Relaxed structures: P4/mmm MnIr(101) on I4/mcm FeSn2(110)

2 cells of MnIr(101) on 1 of FeSn2(110), with [1-1-1] along [001]; the film is strained by +1.9% and −2.2% in the plane and +0.2% along its normal. The learned potential PET-MAD placed the film on the substrate, for up to three pairs of terminations. DFT then relaxed up to 6 Å on each side of the interface, with the rest of the substrate held and the rest of the film rigid, and the same atoms of each slab alone.

The interface (12 Fe, 24 Ir, 24 Mn and 24 Sn atoms), relaxed in r2SCAN+rVV10:
84
Lattice="5.2975 0 0 0 9.2697 0 0 0 38.4" pbc="T T F"
Sn 2.649 0.824 6.508
Sn 2.649 3.811 6.508
Sn 0 5.458 6.508
Sn 0 8.446 6.508
Sn 0 2.317 8.002
Sn 2.649 6.952 8.002
Fe 1.324 0 8.826
Fe 3.973 0 8.826
Fe 1.324 4.635 8.826
Fe 3.973 4.635 8.826
Sn 2.649 2.317 9.649
Sn 0 6.952 9.649
Sn 0 0.824 11.143
Sn 0 3.811 11.143
Sn 2.649 5.458 11.143
Sn 2.649 8.446 11.143
Sn 2.649 2.317 12.637
Sn 0 6.952 12.637
Fe 1.324 0 13.461
Fe 3.973 0 13.461
Fe 1.324 4.635 13.461
Fe 3.973 4.635 13.461
Sn 0 2.325 14.326
Sn 2.653 6.948 14.335
Sn 2.659 0.798 15.75
Sn 0.002 8.464 15.744
Sn 2.649 3.832 15.753
Sn 5.291 5.436 15.754
Sn 0.006 2.304 17.382
Sn 2.648 6.936 17.406
Fe 4.017 0.023 18.212
Fe 3.965 4.623 18.183
Fe 1.368 9.248 18.189
Fe 1.302 4.646 18.311
Sn 2.649 2.31 18.557
Sn 5.288 6.954 18.558
Ir 5.097 3.781 20.46
Ir 2.45 8.417 20.482
Mn 1.114 1.442 20.679
Ir 3.814 1.427 20.711
Mn 2.451 3.82 20.728
Ir 1.172 6.061 20.708
Mn 3.758 6.072 20.654
Mn 5.089 8.467 20.7
Ir 2.409 2.271 22.835
Mn 5.058 2.288 22.798
Mn 1.06 4.57 22.811
Ir 3.741 4.582 22.811
Mn 2.41 6.919 22.801
Ir 5.063 6.899 22.825
Ir 1.083 9.219 22.813
Mn 3.705 9.204 22.813
Mn 2.318 0.777 24.997
Ir 4.97 0.78 24.993
Ir 0.993 3.097 24.999
Mn 3.646 3.1 24.994
Ir 2.323 5.414 24.985
Mn 4.968 5.417 24.994
Mn 0.995 7.733 24.99
Ir 3.642 7.733 24.996
Mn 0.897 1.617 27.165
Ir 3.546 1.617 27.165
Mn 2.222 3.935 27.165
Ir 4.87 3.935 27.165
Ir 0.897 6.252 27.165
Mn 3.546 6.252 27.165
Ir 2.222 8.57 27.165
Mn 4.87 8.57 27.165
Ir 0.771 0.146 29.342
Mn 3.42 0.146 29.342
Ir 2.095 2.463 29.342
Mn 4.744 2.463 29.342
Mn 0.771 4.781 29.342
Ir 3.42 4.781 29.342
Mn 2.095 7.098 29.342
Ir 4.744 7.098 29.342
Mn 1.97 0.992 31.52
Ir 4.618 0.992 31.52
Ir 0.645 3.309 31.52
Mn 3.294 3.309 31.52
Ir 1.97 5.627 31.52
Mn 4.618 5.627 31.52
Mn 0.645 7.944 31.52
Ir 3.294 7.944 31.52

The strained slab of P4/mmm MnIr(101) alone (24 Ir and 24 Mn atoms), relaxed in r2SCAN+rVV10:
48
Lattice="5.2975 0 0 0 9.2697 0 0 0 24" pbc="T T F"
Mn 1.177 1.546 6.509
Mn 2.501 3.864 6.509
Mn 3.826 6.181 6.509
Mn 5.15 8.499 6.509
Ir 3.835 1.543 6.625
Ir 5.159 3.861 6.625
Ir 1.186 6.178 6.625
Ir 2.51 8.495 6.625
Mn 3.758 0.051 8.737
Mn 5.082 2.368 8.737
Mn 1.109 4.686 8.737
Mn 2.433 7.003 8.737
Ir 1.104 0.054 8.754
Ir 2.428 2.371 8.754
Ir 3.753 4.689 8.754
Ir 5.077 7.006 8.754
Mn 2.327 0.89 10.914
Ir 4.974 0.89 10.919
Ir 1.001 3.208 10.919
Mn 3.651 3.208 10.914
Ir 2.326 5.525 10.919
Mn 4.976 5.525 10.914
Mn 1.002 7.843 10.914
Ir 3.65 7.843 10.919
Mn 0.885 1.736 13.089
Ir 3.534 1.736 13.089
Mn 2.209 4.054 13.089
Ir 4.858 4.054 13.089
Ir 0.885 6.371 13.089
Mn 3.534 6.371 13.089
Ir 2.209 8.689 13.089
Mn 4.858 8.689 13.089
Ir 0.759 0.265 15.267
Mn 3.408 0.265 15.267
Ir 2.083 2.583 15.267
Mn 4.732 2.583 15.267
Mn 0.759 4.9 15.267
Ir 3.408 4.9 15.267
Mn 2.083 7.217 15.267
Ir 4.732 7.217 15.267
Mn 1.957 1.111 17.444
Ir 4.606 1.111 17.444
Ir 0.633 3.429 17.444
Mn 3.282 3.429 17.444
Ir 1.957 5.746 17.444
Mn 4.606 5.746 17.444
Mn 0.633 8.063 17.444
Ir 3.282 8.063 17.444

The interface (12 Fe, 24 Ir, 24 Mn and 24 Sn atoms), relaxed in r2SCAN+rVV10:
84
Lattice="5.2975 0 0 0 9.2697 0 0 0 40.32" pbc="T T F"
Sn 2.649 2.317 7.356
Sn 0 6.952 7.356
Fe 1.324 0 8.18
Fe 3.973 0 8.18
Fe 1.324 4.635 8.18
Fe 3.973 4.635 8.18
Sn 0 2.317 9.003
Sn 2.649 6.952 9.003
Sn 2.649 0.824 10.497
Sn 2.649 3.811 10.497
Sn 0 5.458 10.497
Sn 0 8.446 10.497
Sn 0 2.317 11.991
Sn 2.649 6.952 11.991
Fe 1.324 0 12.814
Fe 3.973 0 12.814
Fe 1.324 4.635 12.814
Fe 3.973 4.635 12.814
Sn 2.649 2.317 13.638
Sn 0 6.952 13.638
Sn 5.294 0.839 15.144
Sn 5.297 3.801 15.144
Sn 2.647 5.471 15.145
Sn 2.65 8.427 15.138
Sn 2.647 2.318 16.6
Sn 5.296 6.954 16.605
Fe 3.967 -0.001 17.405
Fe 1.324 4.634 17.402
Fe 3.972 4.636 17.416
Fe 1.332 9.267 17.401
Sn 5.29 2.317 18.458
Sn 2.644 6.96 18.474
Sn 2.637 0.81 19.642
Sn 0.007 5.442 19.64
Sn 2.633 3.845 19.657
Sn 5.297 8.483 19.653
Ir 3.962 0.011 21.864
Mn 2.638 2.322 21.944
Ir 5.289 2.325 21.91
Ir 1.312 4.643 21.868
Ir 2.642 6.959 21.896
Mn 5.288 6.959 21.939
Mn 1.309 0.014 21.961
Mn 3.961 4.65 21.966
Mn 5.211 0.836 24.037
Mn 1.237 3.149 24.043
Mn 2.561 5.473 24.037
Mn 3.885 7.785 24.037
Ir 2.564 0.835 24.081
Ir 3.901 3.143 24.074
Ir 5.212 5.47 24.083
Ir 1.252 7.779 24.069
Ir 1.152 1.66 26.247
Mn 3.802 1.659 26.248
Ir 2.477 3.979 26.232
Mn 5.127 3.976 26.248
Mn 1.154 6.294 26.247
Ir 3.801 6.296 26.247
Mn 2.478 8.611 26.247
Ir 5.126 8.613 26.232
Mn 1.053 0.178 28.413
Ir 3.702 0.178 28.413
Mn 2.377 2.495 28.413
Ir 5.026 2.495 28.413
Ir 1.053 4.813 28.413
Mn 3.702 4.813 28.413
Ir 2.377 7.13 28.413
Mn 5.026 7.13 28.413
Ir 2.251 1.024 30.591
Mn 4.9 1.024 30.591
Mn 0.927 3.341 30.591
Ir 3.575 3.341 30.591
Mn 2.251 5.659 30.591
Ir 4.9 5.659 30.591
Ir 0.927 7.976 30.591
Mn 3.575 7.976 30.591
Ir 0.801 1.87 32.768
Mn 3.449 1.87 32.768
Ir 2.125 4.187 32.768
Mn 4.774 4.187 32.768
Mn 0.801 6.505 32.768
Ir 3.449 6.505 32.768
Mn 2.125 8.822 32.768
Ir 4.774 8.822 32.768

The interface (12 Fe, 24 Ir, 24 Mn and 24 Sn atoms), relaxed in r2SCAN+rVV10:
84
Lattice="5.2975 0 0 0 9.2697 0 0 0 40.32" pbc="T T F"
Sn 2.649 0.824 6.649
Sn 2.649 3.811 6.649
Sn 0 2.317 8.143
Sn 2.649 6.952 8.143
Fe 1.324 0 8.966
Fe 3.973 0 8.966
Fe 1.324 4.635 8.966
Fe 3.973 4.635 8.966
Sn 2.649 2.317 9.79
Sn 0 6.952 9.79
Sn 0 0.824 11.284
Sn 0 3.811 11.284
Sn 2.649 5.458 11.284
Sn 2.649 8.446 11.284
Sn 2.649 2.317 12.777
Sn 0 6.952 12.777
Fe 1.324 0 13.601
Fe 3.973 0 13.601
Fe 1.324 4.635 13.601
Fe 3.973 4.635 13.601
Sn 0 2.317 14.425
Sn 2.649 6.952 14.425
Sn 2.656 0.832 15.905
Sn 2.635 3.8 15.913
Sn 5.294 5.498 15.914
Sn 0.004 8.411 15.905
Sn 5.294 2.319 17.358
Sn 2.648 6.938 17.825
Fe 1.323 0.015 18.112
Fe 4.004 0.014 18.143
Fe 1.288 4.601 18.15
Fe 3.964 4.604 18.114
Sn 2.641 2.319 19.502
Sn 0.018 6.984 19.54
Sn 0.08 0.77 20.255
Sn 5.188 3.987 20.291
Ir 2.574 2.332 22.323
Mn 2.579 6.957 22.292
Ir 5.233 6.951 22.272
Mn 3.842 9.258 22.424
Mn 5.22 2.326 22.468
Ir 3.903 4.65 22.488
Mn 1.31 4.665 22.464
Ir 1.251 9.266 22.464
Mn 1.175 7.756 24.536
Mn 2.51 0.837 24.557
Ir 5.16 0.826 24.595
Ir 1.183 3.14 24.591
Mn 3.817 3.135 24.566
Ir 2.508 5.467 24.599
Mn 5.159 5.482 24.561
Ir 3.829 7.771 24.554
Ir 2.409 8.608 26.742
Mn 5.055 8.599 26.745
Mn 1.09 1.655 26.759
Ir 3.74 1.653 26.751
Mn 2.415 3.978 26.755
Ir 5.064 3.975 26.752
Ir 1.085 6.295 26.755
Mn 3.738 6.297 26.754
Ir 0.991 0.173 28.922
Mn 3.639 0.173 28.922
Ir 2.315 2.49 28.922
Mn 4.964 2.49 28.922
Mn 0.991 4.808 28.922
Ir 3.639 4.808 28.922
Mn 2.315 7.125 28.922
Ir 4.964 7.125 28.922
Mn 2.189 1.019 31.1
Ir 4.838 1.019 31.1
Ir 0.864 3.336 31.1
Mn 3.513 3.336 31.1
Ir 2.189 5.654 31.1
Mn 4.838 5.654 31.1
Mn 0.864 7.971 31.1
Ir 3.513 7.971 31.1
Mn 0.738 1.865 33.278
Ir 3.387 1.865 33.278
Mn 2.063 4.182 33.278
Ir 4.712 4.182 33.278
Ir 0.738 6.5 33.278
Mn 3.387 6.5 33.278
Ir 2.063 8.817 33.278
Mn 4.712 8.817 33.278
